Relaxed crystal structures

SnGeTe2 (P4/mmm), relaxed in r2SCAN:
{"group": "P4/mmm", "cell": {"a": 4.372, "c": 6.179}, "sites": [["Sn", "1a", 0, 0, 0], ["Ge", "1d", 0.5, 0.5, 0.5], ["Te", "1c", 0.5, 0.5, 0], ["Te", "1b", 0, 0, 0.5]]}

PbSn3Te4 (Pm-3m), relaxed in r2SCAN:
{"group": "Pm-3m", "cell": {"a": 6.417}, "sites": [["Pb", "1a", 0, 0, 0], ["Sn", "3c", 0, 0.5, 0.5], ["Te", "1b", 0.5, 0.5, 0.5], ["Te", "3d", 0.5, 0, 0]]}

Sn4Po3Te (Pm-3m), relaxed in r2SCAN:
{"group": "Pm-3m", "cell": {"a": 6.481}, "sites": [["Sn", "1a", 0, 0, 0], ["Sn", "3c", 0, 0.5, 0.5], ["Te", "1b", 0.5, 0.5, 0.5], ["Po", "3d", 0.5, 0, 0]]}

Pb3SnPo4 (Pm-3m), relaxed in r2SCAN:
{"group": "Pm-3m", "cell": {"a": 6.631}, "sites": [["Sn", "1a", 0, 0, 0], ["Pb", "3c", 0, 0.5, 0.5], ["Po", "1b", 0.5, 0.5, 0.5], ["Po", "3d", 0.5, 0, 0]]}

Sn2PoTe (P4/mmm), relaxed in r2SCAN:
{"group": "P4/mmm", "cell": {"a": 4.557, "c": 6.444}, "sites": [["Sn", "1a", 0, 0, 0], ["Sn", "1d", 0.5, 0.5, 0.5], ["Te", "1c", 0.5, 0.5, 0], ["Po", "1b", 0, 0, 0.5]]}
